Relaxed structures from a DFT study of O at the coincidence interface of Cu(111) with Ta-terminated rock-salt TaN(111)

They can include metastable forms and reference structures, such as a clean host or a free molecule. Learned potentials proposed many of the starting structures, and made any amorphous part.

A slab (Cu91N27OTa36), relaxed in r2SCAN with the first 31 atoms held:
155
Lattice="8.849 2.1896 0 -6.3207 6.5687 0 0 0 35.55" pbc="T T F"
N 3.069 7.155 13.028
N 7.215 2.768 13.059
N 2.068 4.055 13.083
N 5.17 4.877 13.058
N -0.067 6.263 13.091
N 1.239 1.227 13.166
N 4.241 1.917 13.184
N -0.879 3.367 13.219
N -2.952 5.534 13.167
Ta 1.726 5.855 14.301
Ta -3.363 7.284 14.332
Ta 0.859 2.966 14.448
Ta 3.802 3.659 14.387
Ta -1.238 5.134 14.439
Ta 4.595 6.515 14.43
Ta -0.328 8.025 14.405
Ta 2.549 8.716 14.428
Ta 6.714 4.328 14.551
Cu 2.815 2.217 16.544
Cu 1.881 4.418 16.527
Cu 0.386 6.465 16.525
Cu 2.893 6.743 16.546
Cu 5.226 2.514 16.648
Cu 4.375 4.782 16.629
Cu -4.516 6.466 16.57
Cu -1.986 6.762 16.557
Cu 0.352 1.827 16.685
Cu 7.64 2.165 16.657
Cu -0.539 4.129 16.67
Cu -2.955 4.54 16.66
Cu -2.065 2.259 17.023
O -4.347 6.334 5.307
Ta 0.291 0.224 6.378
Ta -3.955 4.635 6.379
Ta 3.158 0.905 6.549
Ta -1.843 2.422 6.472
Ta 1.055 3.133 6.641
Ta -1.016 5.288 6.64
Ta 6.108 1.621 6.721
Ta 3.983 3.83 6.722
Ta 1.919 6.041 6.713
N 5.801 3.45 7.737
N -0.248 1.823 7.837
N -2.38 4.042 7.837
N 3.737 5.666 7.756
N 1.612 7.872 7.753
N -4.47 6.219 7.864
N 2.586 2.431 7.995
N 0.432 4.608 8.045
N -1.661 6.843 7.993
Ta 4.459 2.153 9.016
Ta 2.344 4.349 9.026
Ta 0.249 6.527 9.029
Ta 7.297 2.796 9.196
Ta 5.209 4.968 9.197
Ta 3.064 7.144 9.204
Ta 1.276 1.215 9.289
Ta -0.845 3.387 9.282
Ta -2.927 5.588 9.293
N 3.164 0.918 10.259
N 1.055 3.091 10.32
N -1.06 5.29 10.321
N 3.836 3.697 10.497
N 1.734 5.86 10.535
N -0.357 8.041 10.496
N 6.719 4.328 10.7
N 4.625 6.526 10.67
N 2.507 8.728 10.676
Ta -4.464 6.222 11.731
Ta -0.271 1.844 11.759
Ta 2.536 2.353 11.765
Ta -2.361 4.006 11.755
Ta 0.366 4.544 11.782
Ta -1.748 6.794 11.767
Ta 5.442 3.1 11.861
Ta 3.376 5.325 11.909
Ta 1.246 7.527 11.907
Cu 1.716 5.874 18.647
Cu 1.739 1.468 18.729
Cu 4.213 1.506 18.72
Cu 3.03 3.705 18.653
Cu -0.814 5.833 18.662
Cu -3.316 5.911 18.729
Cu 4.267 5.974 18.726
Cu 0.358 8.033 18.739
Cu 2.94 8.099 18.667
Cu 0.534 3.619 18.752
Cu -0.811 1.452 18.881
Cu -2.035 3.727 18.882
Cu 5.469 3.709 18.862
Cu 2.98 5.145 20.749
Cu 0.476 0.755 20.835
Cu 2.983 0.766 20.818
Cu 1.74 2.948 20.802
Cu 4.226 2.944 20.828
Cu 0.454 5.145 20.76
Cu -4.608 5.163 20.792
Cu -2.076 5.172 20.84
Cu -0.828 7.319 20.798
Cu 1.716 7.332 20.755
Cu 6.762 2.936 20.858
Cu -0.791 2.957 20.863
Cu 5.498 5.161 20.854
Cu 1.712 4.411 22.846
Cu 0.453 6.599 22.847
Cu 2.978 6.593 22.841
Cu -2.078 2.218 22.9
Cu 0.458 2.215 22.891
Cu 2.974 2.215 22.89
Cu 5.499 2.213 22.887
Cu 8.042 2.209 22.876
Cu -3.344 4.415 22.887
Cu -0.81 4.418 22.883
Cu 4.232 4.407 22.875
Cu -4.6 6.593 22.889
Cu -2.078 6.606 22.893
Cu -0.816 1.484 24.947
Cu -2.079 3.681 24.947
Cu 0.449 3.68 24.936
Cu 2.969 3.68 24.936
Cu 5.499 3.679 24.945
Cu -0.812 5.873 24.938
Cu 1.711 5.868 24.918
Cu 4.237 5.869 24.933
Cu 0.447 8.056 24.935
Cu 2.977 8.05 24.936
Cu 1.712 1.485 24.952
Cu 4.238 1.492 24.954
Cu -3.342 5.869 24.953
Cu 0.445 0.747 27.001
Cu 2.973 0.751 27.009
Cu -0.818 2.94 26.997
Cu 1.707 2.941 26.999
Cu 4.232 2.944 27.002
Cu 6.763 2.941 26.997
Cu -4.612 5.129 27
Cu -2.08 5.133 27.002
Cu 0.447 5.132 26.991
Cu 2.97 5.132 26.991
Cu 5.499 5.133 26.997
Cu -0.818 7.322 27
Cu 1.708 7.319 26.991
Cu -2.085 2.209 29.038
Cu 0.443 2.207 29.04
Cu 2.971 2.209 29.045
Cu 5.5 2.211 29.04
Cu 8.028 2.208 29.038
Cu -3.347 4.399 29.041
Cu -0.818 4.398 29.039
Cu 1.708 4.399 29.037
Cu 4.235 4.4 29.039
Cu -4.613 6.587 29.046
Cu -2.082 6.589 29.045
Cu 0.446 6.588 29.037
Cu 2.972 6.587 29.037

A slab (Cu91N27OTa36), relaxed in r2SCAN with the first 31 atoms held:
155
Lattice="8.849 2.1896 0 -6.3207 6.5687 0 0 0 35.55" pbc="T T F"
N 3.069 7.155 13.028
N 7.215 2.768 13.059
N 2.068 4.055 13.083
N 5.17 4.877 13.058
N -0.067 6.263 13.091
N 1.239 1.227 13.166
N 4.241 1.917 13.184
N -0.879 3.367 13.219
N -2.952 5.534 13.167
Ta 1.726 5.855 14.301
Ta -3.363 7.284 14.332
Ta 0.859 2.966 14.448
Ta 3.802 3.659 14.387
Ta -1.238 5.134 14.439
Ta 4.595 6.515 14.43
Ta -0.328 8.025 14.405
Ta 2.549 8.716 14.428
Ta 6.714 4.328 14.551
Cu 2.815 2.217 16.544
Cu 1.881 4.418 16.527
Cu 0.386 6.465 16.525
Cu 2.893 6.743 16.546
Cu 5.226 2.514 16.648
Cu 4.375 4.782 16.629
Cu -4.516 6.466 16.57
Cu -1.986 6.762 16.557
Cu 0.352 1.827 16.685
Cu 7.64 2.165 16.657
Cu -0.539 4.129 16.67
Cu -2.955 4.54 16.66
Cu -2.065 2.259 17.023
O 7.275 2.767 5.487
Ta 0.273 0.214 6.397
Ta -1.884 2.448 6.394
Ta 6.001 1.559 6.541
Ta -4.021 4.571 6.517
Ta 3.128 0.895 6.612
Ta -1.097 5.274 6.613
Ta 1.011 3.07 6.664
Ta 3.916 3.78 6.756
Ta 1.838 5.971 6.794
N 5.762 3.365 7.699
N 1.491 7.846 7.704
N -0.318 1.806 7.839
N -2.391 3.969 7.845
N -4.526 6.206 7.848
N 3.699 5.611 7.883
N 2.586 2.411 8.013
N 0.382 4.627 8.014
N -1.62 6.873 8
Ta 2.276 4.298 8.986
Ta 0.236 6.511 9.07
Ta 4.453 2.166 9.167
Ta 7.239 2.749 9.168
Ta 5.227 4.878 9.219
Ta -2.939 5.584 9.215
Ta 2.981 7.177 9.197
Ta 1.255 1.193 9.28
Ta -0.867 3.385 9.305
N 3.125 0.86 10.264
N 1.03 3.064 10.33
N -1.109 5.288 10.331
N 3.751 3.765 10.506
N 1.75 5.844 10.543
N -0.326 7.982 10.538
N 4.614 6.529 10.602
N 6.746 4.318 10.714
N 2.496 8.739 10.684
Ta -2.37 3.998 11.749
Ta -4.471 6.213 11.719
Ta -0.281 1.835 11.766
Ta 2.544 2.356 11.761
Ta 5.415 3.092 11.787
Ta 0.355 4.544 11.766
Ta -1.764 6.796 11.781
Ta 3.388 5.327 11.931
Ta 1.245 7.535 11.933
Cu 1.716 5.87 18.647
Cu 1.739 1.464 18.728
Cu 4.212 1.501 18.72
Cu 3.029 3.702 18.652
Cu -0.816 5.829 18.661
Cu -3.317 5.907 18.73
Cu 4.265 5.97 18.726
Cu 0.357 8.028 18.738
Cu 2.939 8.095 18.666
Cu 0.533 3.614 18.751
Cu -0.812 1.446 18.879
Cu -2.036 3.724 18.882
Cu 5.469 3.705 18.861
Cu 2.978 5.138 20.749
Cu 0.474 0.748 20.833
Cu 2.982 0.759 20.819
Cu 1.739 2.941 20.801
Cu 4.224 2.937 20.826
Cu 0.452 5.138 20.759
Cu -4.61 5.156 20.791
Cu -2.077 5.165 20.84
Cu -0.829 7.313 20.797
Cu 1.714 7.324 20.755
Cu -0.792 2.95 20.861
Cu 6.761 2.93 20.857
Cu 5.497 5.154 20.854
Cu 1.71 4.402 22.845
Cu 0.451 6.59 22.846
Cu 2.975 6.585 22.841
Cu -2.08 2.209 22.899
Cu 0.456 2.207 22.89
Cu 2.972 2.207 22.89
Cu 5.497 2.205 22.886
Cu 8.04 2.2 22.875
Cu -3.346 4.407 22.887
Cu -0.812 4.409 22.882
Cu 4.23 4.399 22.874
Cu -4.603 6.584 22.887
Cu -2.08 6.597 22.893
Cu -0.818 1.474 24.945
Cu -2.082 3.672 24.946
Cu 0.447 3.67 24.935
Cu 2.967 3.671 24.936
Cu 5.496 3.669 24.944
Cu -0.815 5.863 24.937
Cu 1.709 5.858 24.918
Cu 4.235 5.859 24.933
Cu 0.445 8.046 24.933
Cu 2.975 8.041 24.935
Cu 1.709 1.476 24.951
Cu 4.236 1.482 24.954
Cu -3.345 5.859 24.952
Cu 0.442 0.736 27
Cu 2.97 0.74 27.008
Cu -0.821 2.93 26.996
Cu 1.704 2.93 26.998
Cu 4.23 2.933 27.001
Cu 6.76 2.93 26.996
Cu -4.614 5.118 26.999
Cu -2.082 5.122 27.001
Cu 0.444 5.121 26.99
Cu 2.968 5.122 26.99
Cu 5.497 5.122 26.997
Cu -0.821 7.311 26.999
Cu 1.705 7.308 26.99
Cu -2.088 2.198 29.037
Cu 0.441 2.196 29.039
Cu 2.968 2.198 29.044
Cu 5.497 2.199 29.039
Cu 8.025 2.196 29.037
Cu -3.35 4.388 29.04
Cu -0.82 4.387 29.038
Cu 1.705 4.387 29.036
Cu 4.233 4.389 29.039
Cu -4.615 6.575 29.044
Cu -2.085 6.577 29.044
Cu 0.443 6.576 29.036
Cu 2.969 6.576 29.036

A slab (Cu91N27OTa36), relaxed in r2SCAN with the first 31 atoms held:
155
Lattice="8.849 2.1896 0 -6.3207 6.5687 0 0 0 35.55" pbc="T T F"
N 3.069 7.155 13.028
N 7.215 2.768 13.059
N 2.068 4.055 13.083
N 5.17 4.877 13.058
N -0.067 6.263 13.091
N 1.239 1.227 13.166
N 4.241 1.917 13.184
N -0.879 3.367 13.219
N -2.952 5.534 13.167
Ta 1.726 5.855 14.301
Ta -3.363 7.284 14.332
Ta 0.859 2.966 14.448
Ta 3.802 3.659 14.387
Ta -1.238 5.134 14.439
Ta 4.595 6.515 14.43
Ta -0.328 8.025 14.405
Ta 2.549 8.716 14.428
Ta 6.714 4.328 14.551
Cu 2.815 2.217 16.544
Cu 1.881 4.418 16.527
Cu 0.386 6.465 16.525
Cu 2.893 6.743 16.546
Cu 5.226 2.514 16.648
Cu 4.375 4.782 16.629
Cu -4.516 6.466 16.57
Cu -1.986 6.762 16.557
Cu 0.352 1.827 16.685
Cu 7.64 2.165 16.657
Cu -0.539 4.129 16.67
Cu -2.955 4.54 16.66
Cu -2.065 2.259 17.023
Ta -1.972 2.309 6.515
Ta 0.163 0.095 6.563
Ta 3.097 0.856 6.596
Ta 5.984 1.534 6.604
Ta 0.989 3.023 6.598
Ta 3.887 3.722 6.606
Ta -4.098 4.519 6.564
Ta -1.142 5.234 6.599
Ta 1.825 5.959 6.771
N -0.331 1.807 7.838
N 5.634 3.296 7.777
N -2.409 3.967 7.845
N 0.339 4.531 7.947
N 3.697 5.442 7.87
N -4.489 6.207 7.859
N 1.381 7.847 7.858
N 2.627 2.466 7.967
N -1.63 6.894 7.968
Ta 2.208 4.316 8.974
Ta 0.203 6.407 8.978
Ta 3.049 7.137 9.14
Ta 1.234 1.208 9.245
Ta 4.443 2.147 9.248
Ta 7.237 2.853 9.247
Ta 5.263 4.907 9.248
Ta -0.884 3.35 9.287
Ta -2.943 5.561 9.254
N 3.083 0.851 10.247
N 1.027 3.058 10.322
N -1.099 5.266 10.319
N 3.733 3.795 10.462
N 1.742 5.875 10.495
N -0.267 7.945 10.477
N 4.605 6.54 10.612
N 2.518 8.708 10.622
N 6.735 4.345 10.8
Ta 5.391 3.072 11.746
Ta -4.461 6.225 11.73
Ta -0.267 1.833 11.766
Ta 2.562 2.368 11.754
Ta -2.372 4.015 11.764
Ta 0.362 4.546 11.762
Ta -1.74 6.815 11.755
Ta 3.385 5.315 11.921
Ta 1.241 7.537 11.934
Cu 3.028 3.703 18.649
Cu 1.717 5.871 18.647
Cu 1.739 1.466 18.732
Cu 4.212 1.505 18.719
Cu -0.815 5.83 18.662
Cu -3.315 5.91 18.728
Cu 4.266 5.972 18.726
Cu 0.357 8.03 18.738
Cu 2.94 8.096 18.664
Cu 0.533 3.615 18.751
Cu -0.812 1.447 18.878
Cu -2.035 3.725 18.883
Cu 5.469 3.707 18.862
Cu 0.473 0.751 20.834
Cu 2.982 0.763 20.819
Cu 1.739 2.945 20.803
Cu 4.223 2.942 20.827
Cu 0.453 5.14 20.758
Cu 2.98 5.141 20.75
Cu -4.608 5.16 20.79
Cu -2.077 5.168 20.842
Cu -0.831 7.317 20.794
Cu 1.714 7.329 20.753
Cu 6.76 2.934 20.859
Cu -0.794 2.95 20.861
Cu 5.497 5.158 20.856
Cu 1.712 4.409 22.846
Cu 0.45 6.596 22.839
Cu 2.977 6.593 22.836
Cu -2.081 2.215 22.904
Cu 0.458 2.212 22.889
Cu 2.972 2.211 22.89
Cu 5.495 2.209 22.884
Cu 8.039 2.207 22.877
Cu -3.344 4.411 22.891
Cu -0.809 4.413 22.878
Cu 4.232 4.406 22.88
Cu -4.603 6.591 22.887
Cu -2.08 6.601 22.895
Cu -0.813 1.48 24.947
Cu -2.073 3.675 24.949
Cu 0.45 3.672 24.935
Cu 2.966 3.671 24.935
Cu 5.491 3.668 24.947
Cu -0.813 5.866 24.93
Cu 1.71 5.865 24.911
Cu 4.233 5.871 24.936
Cu 2.976 8.048 24.937
Cu 0.442 8.05 24.928
Cu 1.709 1.48 24.959
Cu 4.232 1.486 24.956
Cu -3.348 5.867 24.953
Cu 0.449 0.745 27.019
Cu 2.965 0.751 27.028
Cu -0.805 2.928 27.02
Cu 1.703 2.929 27.016
Cu 4.215 2.929 27.025
Cu 6.768 2.941 26.98
Cu -4.614 5.144 27.023
Cu -2.089 5.133 26.985
Cu 0.441 5.124 26.978
Cu 2.968 5.119 26.973
Cu 5.498 5.128 26.97
Cu -0.821 7.321 26.988
Cu 1.709 7.312 26.978
Cu -2.105 2.211 29.019
Cu 5.513 2.212 29.024
Cu 7.99 2.18 29.009
Cu -3.348 4.376 29.022
Cu -0.837 4.407 29.022
Cu 1.702 4.435 29.008
Cu 4.247 4.406 29.02
Cu -2.048 6.566 29.018
Cu 0.442 6.582 29.032
Cu 2.966 6.564 29.019
Cu 0.37 2.246 29.131
Cu 3.037 2.244 29.136
Cu -4.619 6.5 29.138
O 1.7 1.472 30.194

A slab (Cu91N27OTa36), relaxed in r2SCAN with the first 31 atoms held:
155
Lattice="8.849 2.1896 0 -6.3207 6.5687 0 0 0 35.55" pbc="T T F"
N 3.069 7.155 13.028
N 7.215 2.768 13.059
N 2.068 4.055 13.083
N 5.17 4.877 13.058
N -0.067 6.263 13.091
N 1.239 1.227 13.166
N 4.241 1.917 13.184
N -0.879 3.367 13.219
N -2.952 5.534 13.167
Ta 1.726 5.855 14.301
Ta -3.363 7.284 14.332
Ta 0.859 2.966 14.448
Ta 3.802 3.659 14.387
Ta -1.238 5.134 14.439
Ta 4.595 6.515 14.43
Ta -0.328 8.025 14.405
Ta 2.549 8.716 14.428
Ta 6.714 4.328 14.551
Cu 2.815 2.217 16.544
Cu 1.881 4.418 16.527
Cu 0.386 6.465 16.525
Cu 2.893 6.743 16.546
Cu 5.226 2.514 16.648
Cu 4.375 4.782 16.629
Cu -4.516 6.466 16.57
Cu -1.986 6.762 16.557
Cu 0.352 1.827 16.685
Cu 7.64 2.165 16.657
Cu -0.539 4.129 16.67
Cu -2.955 4.54 16.66
Cu -2.065 2.259 17.023
Ta -1.97 2.309 6.514
Ta 0.164 0.096 6.559
Ta 3.1 0.857 6.594
Ta 5.987 1.535 6.604
Ta 0.991 3.023 6.597
Ta 3.89 3.722 6.606
Ta -4.096 4.519 6.561
Ta -1.14 5.234 6.598
Ta 1.828 5.959 6.769
N -0.328 1.807 7.836
N 5.636 3.296 7.777
N -2.408 3.967 7.842
N 0.341 4.532 7.946
N 3.697 5.446 7.868
N -4.488 6.207 7.854
N 1.387 7.845 7.857
N 2.627 2.466 7.966
N -1.629 6.893 7.967
Ta 2.21 4.316 8.973
Ta 0.205 6.407 8.977
Ta 3.054 7.141 9.145
Ta 1.235 1.204 9.242
Ta 4.444 2.147 9.248
Ta 7.24 2.853 9.246
Ta 5.262 4.909 9.247
Ta -0.883 3.35 9.286
Ta -2.945 5.559 9.251
N 3.084 0.85 10.245
N 1.028 3.056 10.319
N -1.099 5.266 10.317
N 3.734 3.795 10.463
N 1.743 5.875 10.495
N -0.266 7.945 10.476
N 4.607 6.539 10.616
N 2.517 8.71 10.625
N 6.735 4.346 10.798
Ta 5.392 3.07 11.745
Ta -4.46 6.226 11.729
Ta -0.267 1.835 11.767
Ta 2.562 2.367 11.754
Ta -2.371 4.015 11.764
Ta 0.362 4.544 11.761
Ta -1.739 6.815 11.754
Ta 3.384 5.315 11.922
Ta 1.241 7.537 11.933
Cu 1.717 5.875 18.647
Cu 1.739 1.469 18.728
Cu 4.213 1.506 18.72
Cu 3.03 3.705 18.651
Cu -0.814 5.835 18.661
Cu -3.315 5.912 18.728
Cu 4.267 5.974 18.725
Cu 0.357 8.033 18.74
Cu 2.94 8.099 18.665
Cu 0.534 3.62 18.751
Cu -0.811 1.451 18.88
Cu -2.035 3.728 18.881
Cu 5.469 3.709 18.863
Cu 2.981 5.144 20.747
Cu 0.474 0.755 20.835
Cu 2.982 0.767 20.817
Cu 1.737 2.948 20.801
Cu 4.224 2.945 20.828
Cu 0.454 5.148 20.759
Cu -4.608 5.164 20.789
Cu -2.076 5.173 20.838
Cu -0.828 7.322 20.799
Cu 1.715 7.332 20.756
Cu 6.761 2.937 20.859
Cu -0.791 2.957 20.862
Cu 5.499 5.161 20.856
Cu 1.712 4.413 22.843
Cu 2.978 6.593 22.835
Cu -2.078 2.219 22.902
Cu 0.455 2.217 22.895
Cu 2.971 2.218 22.887
Cu 5.499 2.219 22.891
Cu 8.039 2.211 22.879
Cu -3.344 4.418 22.883
Cu -0.809 4.423 22.877
Cu 4.233 4.408 22.879
Cu -4.602 6.593 22.885
Cu -2.079 6.609 22.89
Cu 0.453 6.604 22.851
Cu 1.708 1.482 24.95
Cu 4.236 1.495 24.949
Cu -2.078 3.682 24.94
Cu 0.443 3.684 24.932
Cu 2.969 3.676 24.933
Cu -3.344 5.87 24.948
Cu -0.816 5.879 24.936
Cu 1.715 5.873 24.916
Cu 4.242 5.871 24.931
Cu 0.444 8.059 24.946
Cu 2.974 8.05 24.929
Cu -0.817 1.482 24.957
Cu 5.5 3.682 24.957
Cu 0.434 0.743 27.018
Cu 2.971 0.754 26.993
Cu -0.834 2.942 27.008
Cu 1.699 2.943 26.98
Cu 4.242 2.936 27.013
Cu 6.762 2.946 27.021
Cu -4.611 5.133 26.983
Cu -2.081 5.139 26.986
Cu 0.448 5.144 26.973
Cu 2.975 5.131 26.972
Cu 5.51 5.133 27.015
Cu -0.822 7.338 27.017
Cu 1.712 7.338 27.002
Cu 0.476 2.236 29.019
Cu 2.952 2.205 29.023
Cu -3.343 4.421 29.024
Cu -0.819 4.425 29.017
Cu 1.706 4.404 29.021
Cu 4.197 4.425 29.018
Cu -4.605 6.579 29.028
Cu -2.101 6.592 29.028
Cu 0.447 6.554 29.017
Cu 2.987 6.583 29.014
Cu 5.433 2.188 29.144
Cu 8.082 2.172 29.142
Cu -2.079 2.288 29.144
O 6.763 2.947 30.225

A slab (Cu91N27OTa36), relaxed in r2SCAN with the first 31 atoms held:
155
Lattice="8.849 2.1896 0 -6.3207 6.5687 0 0 0 35.55" pbc="T T F"
N 3.069 7.155 13.028
N 7.215 2.768 13.059
N 2.068 4.055 13.083
N 5.17 4.877 13.058
N -0.067 6.263 13.091
N 1.239 1.227 13.166
N 4.241 1.917 13.184
N -0.879 3.367 13.219
N -2.952 5.534 13.167
Ta 1.726 5.855 14.301
Ta -3.363 7.284 14.332
Ta 0.859 2.966 14.448
Ta 3.802 3.659 14.387
Ta -1.238 5.134 14.439
Ta 4.595 6.515 14.43
Ta -0.328 8.025 14.405
Ta 2.549 8.716 14.428
Ta 6.714 4.328 14.551
Cu 2.815 2.217 16.544
Cu 1.881 4.418 16.527
Cu 0.386 6.465 16.525
Cu 2.893 6.743 16.546
Cu 5.226 2.514 16.648
Cu 4.375 4.782 16.629
Cu -4.516 6.466 16.57
Cu -1.986 6.762 16.557
Cu 0.352 1.827 16.685
Cu 7.64 2.165 16.657
Cu -0.539 4.129 16.67
Cu -2.955 4.54 16.66
Cu -2.065 2.259 17.023
O 5.447 3.228 5.325
Ta -2.167 2.261 6.407
Ta 5.819 1.56 6.464
Ta 3.815 3.681 6.515
Ta -4.214 4.486 6.627
Ta -1.26 5.215 6.591
Ta 0.071 0.049 6.738
Ta 2.966 0.809 6.652
Ta 0.879 2.99 6.652
Ta 1.713 5.916 6.79
N -0.566 1.856 7.761
N -2.486 3.904 7.839
N 1.152 7.802 7.821
N 5.496 3.223 7.856
N 0.237 4.538 7.917
N 3.621 5.342 7.941
N 2.649 2.49 7.95
N -4.456 6.1 7.956
N -1.655 6.9 7.963
Ta 2.095 4.275 8.985
Ta 0.158 6.374 9.013
Ta 1.169 1.265 9.07
Ta 2.927 7.119 9.064
Ta 7.211 2.837 9.242
Ta 4.365 2.083 9.341
Ta -0.92 3.352 9.287
Ta 5.232 4.882 9.284
Ta -2.877 5.518 9.301
N 2.944 0.803 10.24
N 0.996 2.994 10.336
N -1.09 5.251 10.399
N 3.69 3.796 10.454
N 1.735 5.874 10.502
N -6.279 6.54 10.549
N 4.546 6.591 10.532
N -0.268 7.943 10.506
N 6.749 4.319 10.796
Ta 5.368 3.081 11.749
Ta -0.267 1.838 11.782
Ta 2.575 2.361 11.761
Ta -2.411 3.995 11.757
Ta 0.367 4.523 11.755
Ta -4.455 6.228 11.764
Ta -1.765 6.825 11.753
Ta 3.392 5.321 11.915
Ta 1.247 7.54 11.957
Cu 1.721 5.88 18.646
Cu 1.743 1.475 18.729
Cu 4.217 1.512 18.72
Cu 3.034 3.711 18.652
Cu -0.81 5.84 18.663
Cu -3.311 5.918 18.728
Cu 4.272 5.981 18.724
Cu 0.361 8.039 18.74
Cu 2.943 8.106 18.664
Cu 0.538 3.626 18.751
Cu -0.807 1.458 18.88
Cu -2.03 3.733 18.88
Cu 5.473 3.715 18.863
Cu 2.986 5.156 20.747
Cu 0.482 0.767 20.834
Cu 2.989 0.777 20.818
Cu 1.746 2.96 20.801
Cu 4.231 2.955 20.828
Cu -4.602 5.175 20.789
Cu -2.069 5.183 20.837
Cu 0.461 5.156 20.759
Cu -0.822 7.331 20.798
Cu 1.722 7.343 20.754
Cu 6.768 2.948 20.859
Cu -0.785 2.968 20.861
Cu 5.505 5.173 20.854
Cu 1.721 4.427 22.845
Cu 0.461 6.615 22.847
Cu 2.986 6.609 22.839
Cu -2.07 2.234 22.9
Cu 0.466 2.231 22.889
Cu 2.982 2.231 22.89
Cu 5.507 2.229 22.887
Cu 8.05 2.224 22.875
Cu -3.336 4.431 22.886
Cu -0.802 4.434 22.881
Cu 4.239 4.423 22.874
Cu -4.593 6.608 22.887
Cu -2.07 6.62 22.892
Cu -0.806 1.503 24.946
Cu -2.07 3.701 24.946
Cu 0.458 3.699 24.934
Cu 2.979 3.699 24.936
Cu 5.508 3.698 24.944
Cu -0.803 5.892 24.937
Cu 1.721 5.887 24.918
Cu 4.247 5.888 24.933
Cu 0.457 8.075 24.934
Cu 2.987 8.069 24.935
Cu 1.72 1.504 24.951
Cu 4.247 1.51 24.954
Cu -3.333 5.887 24.952
Cu 0.455 0.768 27
Cu 2.983 0.772 27.008
Cu -0.808 2.962 26.996
Cu 1.717 2.962 26.998
Cu 4.243 2.965 27.001
Cu 6.773 2.962 26.996
Cu -4.601 5.15 26.999
Cu -2.069 5.154 27.001
Cu 0.457 5.153 26.99
Cu 2.981 5.153 26.99
Cu 5.51 5.154 26.996
Cu -0.808 7.343 26.999
Cu 1.718 7.34 26.99
Cu -2.074 2.232 29.037
Cu 0.454 2.23 29.039
Cu 2.982 2.231 29.044
Cu 5.511 2.233 29.04
Cu 8.039 2.23 29.037
Cu -3.336 4.421 29.04
Cu -0.807 4.421 29.038
Cu 1.719 4.421 29.036
Cu 4.246 4.422 29.038
Cu -4.602 6.609 29.044
Cu -2.071 6.611 29.044
Cu 0.457 6.61 29.037
Cu 2.983 6.609 29.036
